Relaxed structures from a DFT study of AlEt2Cl adsorbed on bare Cu(111)

They can include metastable forms and reference structures, such as a clean host or a free molecule. Learned potentials proposed many of the starting structures, and made any amorphous part.

A slab (AlC4ClCu64H10), relaxed in r2SCAN+rVV10 with the first 32 atoms held:
80
Lattice="10.07 0 0 -5.035 8.7209 0 0 0 27" pbc="T T F"
Cu 0 1.454 5
Cu 2.518 1.454 5
Cu 5.035 1.454 5
Cu 7.553 1.454 5
Cu -1.259 3.634 5
Cu 1.259 3.634 5
Cu 3.776 3.634 5
Cu 6.294 3.634 5
Cu -2.518 5.814 5
Cu 0 5.814 5
Cu 2.518 5.814 5
Cu 5.035 5.814 5
Cu -3.776 7.994 5
Cu -1.259 7.994 5
Cu 1.259 7.994 5
Cu 3.776 7.994 5
Cu 1.259 0.727 7.056
Cu 3.776 0.727 7.056
Cu 6.294 0.727 7.056
Cu 8.811 0.727 7.056
Cu 0 2.907 7.056
Cu 2.518 2.907 7.056
Cu 5.035 2.907 7.056
Cu 7.553 2.907 7.056
Cu -1.259 5.087 7.056
Cu 1.259 5.087 7.056
Cu 3.776 5.087 7.056
Cu 6.294 5.087 7.056
Cu -2.518 7.267 7.056
Cu 0 7.267 7.056
Cu 2.518 7.267 7.056
Cu 5.035 7.267 7.056
Cu 2.479 0.02 9.091
Cu 4.997 0.02 9.097
Cu 7.519 0.019 9.095
Cu 10.031 0.019 9.088
Cu 1.222 2.209 9.103
Cu 3.737 2.203 9.097
Cu 6.258 2.202 9.094
Cu 8.777 2.201 9.09
Cu -0.036 4.395 9.126
Cu 2.48 4.374 9.082
Cu 4.996 4.383 9.094
Cu 7.515 4.384 9.095
Cu -1.284 6.554 9.119
Cu 1.208 6.557 9.114
Cu 3.736 6.563 9.094
Cu 6.257 6.563 9.091
Cu -0.053 1.474 11.107
Cu 2.475 1.473 11.122
Cu 4.992 1.488 11.123
Cu 7.504 1.484 11.127
Cu -1.325 3.645 11.104
Cu 3.732 3.665 11.128
Cu 6.238 3.659 11.128
Cu -2.588 5.836 11.113
Cu 2.482 5.821 11.115
Cu 4.991 5.841 11.122
Cu -3.83 8.024 11.117
Cu -1.313 8.044 11.113
Cu 1.22 8.041 11.106
Cu 3.731 8.022 11.129
Cu 1.225 3.658 11.157
Cu -0.051 5.852 11.237
H 3.481 7.785 13.344
H 2.837 1.944 13.439
Al 1.546 4.992 13.385
H 0.376 2.599 13.52
Cl -0.418 6.14 13.583
C 1.138 3.163 14.074
H 3.888 5.509 14.272
C 3.028 7.497 14.308
C 2.352 2.284 14.366
C 2.91 5.981 14.424
H 2.056 7.995 14.357
H 2.089 1.384 14.93
H 3.12 2.818 14.933
H 0.639 3.443 15.017
H 3.667 7.93 15.084
H 2.615 5.719 15.454

A slab (AlC4ClCu64H10), relaxed in r2SCAN+rVV10 with the first 32 atoms held:
80
Lattice="10.07 0 0 -5.035 8.7209 0 0 0 27" pbc="T T F"
Cu 0 1.454 5
Cu 2.518 1.454 5
Cu 5.035 1.454 5
Cu 7.553 1.454 5
Cu -1.259 3.634 5
Cu 1.259 3.634 5
Cu 3.776 3.634 5
Cu 6.294 3.634 5
Cu -2.518 5.814 5
Cu 0 5.814 5
Cu 2.518 5.814 5
Cu 5.035 5.814 5
Cu -3.776 7.994 5
Cu -1.259 7.994 5
Cu 1.259 7.994 5
Cu 3.776 7.994 5
Cu 1.259 0.727 7.056
Cu 3.776 0.727 7.056
Cu 6.294 0.727 7.056
Cu 8.811 0.727 7.056
Cu 0 2.907 7.056
Cu 2.518 2.907 7.056
Cu 5.035 2.907 7.056
Cu 7.553 2.907 7.056
Cu -1.259 5.087 7.056
Cu 1.259 5.087 7.056
Cu 3.776 5.087 7.056
Cu 6.294 5.087 7.056
Cu -2.518 7.267 7.056
Cu 0 7.267 7.056
Cu 2.518 7.267 7.056
Cu 5.035 7.267 7.056
Cu 2.489 0.015 9.1
Cu 5.008 0.017 9.115
Cu 7.507 0.019 9.113
Cu 10.033 0.023 9.093
Cu 1.221 2.202 9.087
Cu 3.737 2.2 9.09
Cu 6.261 2.199 9.096
Cu 8.775 2.2 9.093
Cu -0.038 4.387 9.097
Cu 2.478 4.38 9.091
Cu 5 4.379 9.092
Cu 7.519 4.383 9.097
Cu -1.298 6.563 9.089
Cu 1.224 6.574 9.116
Cu 3.737 6.561 9.098
Cu 6.26 6.561 9.096
Cu -0.044 1.483 11.121
Cu 2.466 1.483 11.112
Cu 4.976 1.506 11.103
Cu 7.514 1.505 11.118
Cu -1.307 3.659 11.126
Cu 1.209 3.653 11.113
Cu 3.731 3.658 11.123
Cu 6.248 3.668 11.129
Cu -2.567 5.835 11.126
Cu -0.063 5.844 11.137
Cu 2.48 5.82 11.117
Cu 4.992 5.832 11.12
Cu -3.829 8.018 11.121
Cu 3.753 8.014 11.112
Cu -1.312 8.01 11.156
Cu 1.22 8.02 11.206
H 2.23 5.013 13.412
Al -0.181 7.167 13.394
H -3.471 7.231 13.477
Cl 1.67 8.511 13.523
H 3.168 0.469 13.665
H -0.269 4.62 13.882
C -1.664 8.24 14.172
C 0.286 5.465 14.306
C 1.772 5.127 14.408
C -2.959 7.47 14.421
H 1.954 4.187 14.938
H 2.335 5.912 14.915
H -2.782 6.515 14.924
H -3.671 8.037 15.029
H -1.209 8.529 15.134
H -0.132 5.604 15.316

A slab (AlC4ClCu64H10), relaxed in r2SCAN+rVV10 with the first 32 atoms held:
80
Lattice="10.07 0 0 -5.035 8.7209 0 0 0 27" pbc="T T F"
Cu 0 1.454 5
Cu 2.518 1.454 5
Cu 5.035 1.454 5
Cu 7.553 1.454 5
Cu -1.259 3.634 5
Cu 1.259 3.634 5
Cu 3.776 3.634 5
Cu 6.294 3.634 5
Cu -2.518 5.814 5
Cu 0 5.814 5
Cu 2.518 5.814 5
Cu 5.035 5.814 5
Cu -3.776 7.994 5
Cu -1.259 7.994 5
Cu 1.259 7.994 5
Cu 3.776 7.994 5
Cu 1.259 0.727 7.056
Cu 3.776 0.727 7.056
Cu 6.294 0.727 7.056
Cu 8.811 0.727 7.056
Cu 0 2.907 7.056
Cu 2.518 2.907 7.056
Cu 5.035 2.907 7.056
Cu 7.553 2.907 7.056
Cu -1.259 5.087 7.056
Cu 1.259 5.087 7.056
Cu 3.776 5.087 7.056
Cu 6.294 5.087 7.056
Cu -2.518 7.267 7.056
Cu 0 7.267 7.056
Cu 2.518 7.267 7.056
Cu 5.035 7.267 7.056
Cu 2.481 0.021 9.089
Cu 4.992 0.019 9.099
Cu 7.515 0.021 9.092
Cu 10.037 0.018 9.094
Cu 1.218 2.201 9.094
Cu 3.737 2.197 9.096
Cu 6.258 2.2 9.088
Cu 8.773 2.201 9.092
Cu -0.039 4.395 9.117
Cu 2.479 4.382 9.097
Cu 5 4.385 9.096
Cu 7.513 4.386 9.098
Cu -1.279 6.552 9.114
Cu 1.21 6.557 9.117
Cu 3.737 6.564 9.095
Cu 6.256 6.56 9.088
Cu -0.053 1.476 11.12
Cu 2.466 1.484 11.123
Cu 4.988 1.487 11.118
Cu 7.501 1.482 11.13
Cu -1.321 3.64 11.109
Cu 1.219 3.644 11.111
Cu 3.734 3.656 11.123
Cu 6.24 3.653 11.116
Cu 2.489 5.841 11.111
Cu 4.982 5.841 11.125
Cu -2.576 5.851 11.133
Cu -3.827 8.021 11.126
Cu -1.323 8.023 11.136
Cu 1.22 8.044 11.111
Cu 3.73 8.027 11.121
Cu -0.045 5.84 11.233
H 2.313 1.191 13.355
H 5.178 6.036 13.375
Al -1.644 6.737 13.4
Cl 0.355 5.642 13.578
H 7.176 4.487 13.752
H 4.619 0.259 13.852
C -2.951 5.48 14.216
C 2.575 0.785 14.347
C -1.316 8.501 14.256
C 5.665 5.919 14.358
H 1.655 0.342 14.74
H 5.062 5.194 14.913
H 5.57 6.885 14.86
H 2.823 1.646 14.975
H -2.506 5.35 15.217
H -1.032 8.173 15.269

A slab (AlC4ClCu64H10), relaxed in r2SCAN+rVV10 with the first 32 atoms held:
80
Lattice="10.07 0 0 -5.035 8.7209 0 0 0 27" pbc="T T F"
Cu 0 1.454 5
Cu 2.518 1.454 5
Cu 5.035 1.454 5
Cu 7.553 1.454 5
Cu -1.259 3.634 5
Cu 1.259 3.634 5
Cu 3.776 3.634 5
Cu 6.294 3.634 5
Cu -2.518 5.814 5
Cu 0 5.814 5
Cu 2.518 5.814 5
Cu 5.035 5.814 5
Cu -3.776 7.994 5
Cu -1.259 7.994 5
Cu 1.259 7.994 5
Cu 3.776 7.994 5
Cu 1.259 0.727 7.056
Cu 3.776 0.727 7.056
Cu 6.294 0.727 7.056
Cu 8.811 0.727 7.056
Cu 0 2.907 7.056
Cu 2.518 2.907 7.056
Cu 5.035 2.907 7.056
Cu 7.553 2.907 7.056
Cu -1.259 5.087 7.056
Cu 1.259 5.087 7.056
Cu 3.776 5.087 7.056
Cu 6.294 5.087 7.056
Cu -2.518 7.267 7.056
Cu 0 7.267 7.056
Cu 2.518 7.267 7.056
Cu 5.035 7.267 7.056
Cu 2.478 0.018 9.092
Cu 4.999 0.018 9.097
Cu 7.516 0.017 9.089
Cu 10.031 0.026 9.094
Cu 1.22 2.203 9.096
Cu 3.738 2.2 9.096
Cu 6.26 2.204 9.1
Cu 8.772 2.197 9.082
Cu -0.035 4.401 9.112
Cu 2.475 4.378 9.1
Cu 5.001 4.383 9.095
Cu 7.52 4.379 9.098
Cu -1.285 6.556 9.113
Cu 1.209 6.557 9.117
Cu 3.739 6.562 9.088
Cu 6.258 6.561 9.091
Cu -0.054 1.476 11.129
Cu 2.47 1.474 11.122
Cu 4.989 1.486 11.125
Cu 7.504 1.473 11.12
Cu -1.298 3.638 11.115
Cu 1.206 3.653 11.148
Cu 3.735 3.659 11.111
Cu 6.245 3.659 11.13
Cu -2.59 5.84 11.109
Cu 2.493 5.845 11.108
Cu 4.984 5.846 11.124
Cu -3.833 8.021 11.117
Cu -1.315 8.04 11.111
Cu 1.222 8.039 11.115
Cu 3.729 8.024 11.124
Cu -0.057 5.843 11.228
H 6.572 3.756 13.326
H 1.949 1.433 13.424
Al -0.105 4.029 13.387
H 2.54 3.905 13.58
Cl -0.154 6.302 13.577
C 1.674 3.49 14.111
H 8.336 2.233 14.22
C 7.046 3.971 14.299
C 1.864 1.997 14.367
C -1.653 3.312 14.397
H 7.1 5.06 14.384
H 1.018 1.56 14.905
H 2.77 1.782 14.941
H 6.349 3.608 15.061
H 1.649 4.034 15.069
H -1.278 3.411 15.43

A slab (AlC4ClCu64H10), relaxed in rev-vdW-DF2 with the first 32 atoms held:
80
Lattice="10.204 0 0 -5.102 8.8369 0 0 0 27.3591" pbc="T T F"
Cu 0 1.473 5.066
Cu 2.551 1.473 5.066
Cu 5.102 1.473 5.066
Cu 7.653 1.473 5.066
Cu -1.276 3.682 5.066
Cu 1.276 3.682 5.066
Cu 3.826 3.682 5.066
Cu 6.378 3.682 5.066
Cu -2.551 5.891 5.066
Cu 0 5.891 5.066
Cu 2.551 5.891 5.066
Cu 5.102 5.891 5.066
Cu -3.826 8.1 5.066
Cu -1.276 8.1 5.066
Cu 1.276 8.1 5.066
Cu 3.826 8.1 5.066
Cu 1.276 0.737 7.15
Cu 3.826 0.737 7.15
Cu 6.378 0.737 7.15
Cu 8.928 0.737 7.15
Cu 0 2.946 7.15
Cu 2.551 2.946 7.15
Cu 5.102 2.946 7.15
Cu 7.653 2.946 7.15
Cu -1.276 5.155 7.15
Cu 1.276 5.155 7.15
Cu 3.826 5.155 7.15
Cu 6.378 5.155 7.15
Cu -2.551 7.364 7.15
Cu 0 7.364 7.15
Cu 2.552 7.364 7.15
Cu 5.102 7.364 7.15
Cu 2.514 0.017 9.209
Cu 5.069 0.018 9.214
Cu 7.62 0.016 9.207
Cu 10.168 0.024 9.213
Cu 1.24 2.231 9.211
Cu 3.792 2.228 9.214
Cu 6.346 2.231 9.217
Cu 8.893 2.225 9.202
Cu 2.511 4.436 9.218
Cu 5.07 4.441 9.212
Cu 7.625 4.435 9.217
Cu -0.033 4.459 9.232
Cu -1.298 6.642 9.233
Cu 1.228 6.643 9.238
Cu 3.791 6.648 9.207
Cu 6.344 6.647 9.209
Cu -0.046 1.492 11.277
Cu 2.508 1.493 11.266
Cu 5.06 1.504 11.275
Cu 7.609 1.491 11.267
Cu -1.306 3.684 11.271
Cu 1.225 3.697 11.291
Cu 3.789 3.706 11.26
Cu 6.335 3.705 11.272
Cu -2.618 5.914 11.255
Cu 2.531 5.918 11.257
Cu 5.056 5.919 11.274
Cu -3.877 8.126 11.266
Cu -1.326 8.146 11.255
Cu 1.243 8.143 11.261
Cu 3.784 8.128 11.274
Cu -0.051 5.918 11.38
Al -0.072 4.019 13.593
H 6.755 4.007 13.56
H 2.053 1.476 13.652
H 2.57 3.975 13.814
Cl -0.183 6.301 13.764
H 8.411 2.199 14.222
C 1.715 3.528 14.351
C -1.646 3.245 14.544
C 1.948 2.037 14.602
C 7.227 3.995 14.565
H -2.857 5.048 14.863
H 1.111 1.569 15.147
H 2.867 1.849 15.181
H 6.494 3.531 15.246
H 1.664 4.074 15.316
H -1.243 3.181 15.577

A slab (AlC4ClCu64H10), relaxed in vdW-DF2 with the first 32 atoms held:
80
Lattice="10.6168 0 0 -5.3084 9.1944 0 0 0 28.4661" pbc="T T F"
Cu 0 1.533 5.271
Cu 2.655 1.533 5.271
Cu 5.308 1.533 5.271
Cu 7.963 1.533 5.271
Cu -1.327 3.831 5.271
Cu 1.327 3.831 5.271
Cu 3.981 3.831 5.271
Cu 6.636 3.831 5.271
Cu -2.655 6.13 5.271
Cu 0 6.13 5.271
Cu 2.655 6.13 5.271
Cu 5.308 6.13 5.271
Cu -3.981 8.428 5.271
Cu -1.327 8.428 5.271
Cu 1.327 8.428 5.271
Cu 3.981 8.428 5.271
Cu 1.327 0.766 7.439
Cu 3.981 0.766 7.439
Cu 6.636 0.766 7.439
Cu 9.289 0.766 7.439
Cu 0 3.065 7.439
Cu 2.655 3.065 7.439
Cu 5.308 3.065 7.439
Cu 7.963 3.065 7.439
Cu -1.327 5.363 7.439
Cu 1.327 5.363 7.439
Cu 3.981 5.363 7.439
Cu 6.636 5.363 7.439
Cu -2.655 7.662 7.439
Cu 0 7.662 7.439
Cu 2.655 7.662 7.439
Cu 5.308 7.662 7.439
Cu 2.624 0.012 9.576
Cu 5.285 0.015 9.582
Cu 7.942 0.011 9.576
Cu 10.59 0.017 9.583
Cu 1.301 2.317 9.578
Cu 3.956 2.314 9.585
Cu 6.612 2.314 9.586
Cu 9.264 2.312 9.575
Cu -0.023 4.631 9.607
Cu 2.62 4.606 9.593
Cu 5.284 4.614 9.583
Cu 7.949 4.605 9.593
Cu -1.339 6.904 9.609
Cu 1.288 6.905 9.613
Cu 3.955 6.909 9.576
Cu 6.609 6.909 9.577
Cu -0.025 1.533 11.733
Cu 2.627 1.544 11.722
Cu 7.936 1.542 11.727
Cu 5.282 1.556 11.741
Cu 3.955 3.846 11.727
Cu 6.614 3.843 11.73
Cu -2.708 6.144 11.71
Cu 2.652 6.145 11.718
Cu 5.279 6.144 11.74
Cu -4.014 8.441 11.73
Cu 3.955 8.442 11.739
Cu -1.361 8.469 11.71
Cu 1.312 8.465 11.721
Cu -1.324 3.823 11.753
Cu 1.276 3.829 11.77
Cu -0.031 6.156 11.835
H 7.297 4.121 14.319
H 2.174 1.52 14.356
Al 0.036 4.059 14.438
H 2.656 4.022 14.543
Cl -0.165 6.308 14.481
H 8.898 2.176 14.722
C 1.846 3.558 15.116
C -1.563 3.145 15.21
C 2.119 2.049 15.315
C 7.717 3.915 15.31
H 3.068 1.872 15.831
H -2.775 4.88 15.809
H 1.332 1.565 15.902
H 6.963 3.346 15.864
H 1.856 4.065 16.094
H -1.21 2.902 16.226

The free adsorbate (AlC4ClH10), relaxed in rev-vdW-DF2:
16
AlC4ClH10
Al 0.038 0.753 0.585
C -1.235 -1.851 1.196
C -0.944 -0.457 1.775
H -1.836 -1.794 0.276
H -1.789 -2.485 1.906
H -0.309 -2.388 0.938
H -0.374 -0.542 2.718
H -1.884 0.043 2.068
C 1.408 1.375 -2.002
C 0.632 0.299 -1.227
H 0.813 2.291 -2.126
H 2.329 1.667 -1.477
H 1.696 1.03 -3.007
H 1.233 -0.627 -1.149
H -0.266 -0.011 -1.794
Cl 0.488 2.698 1.321

The free adsorbate (AlC4ClH10), relaxed in vdW-DF2:
16
AlC4ClH10
Al 0.032 0.767 0.593
C -1.234 -1.865 1.198
C -0.949 -0.458 1.788
H -1.835 -1.805 0.287
H -1.779 -2.497 1.905
H -0.31 -2.388 0.94
H -0.383 -0.549 2.723
H -1.889 0.027 2.078
C 1.422 1.377 -2.015
C 0.625 0.304 -1.231
H 0.841 2.293 -2.138
H 2.342 1.65 -1.493
H 1.7 1.024 -3.012
H 1.213 -0.622 -1.156
H -0.27 0.012 -1.798
Cl 0.475 2.73 1.333
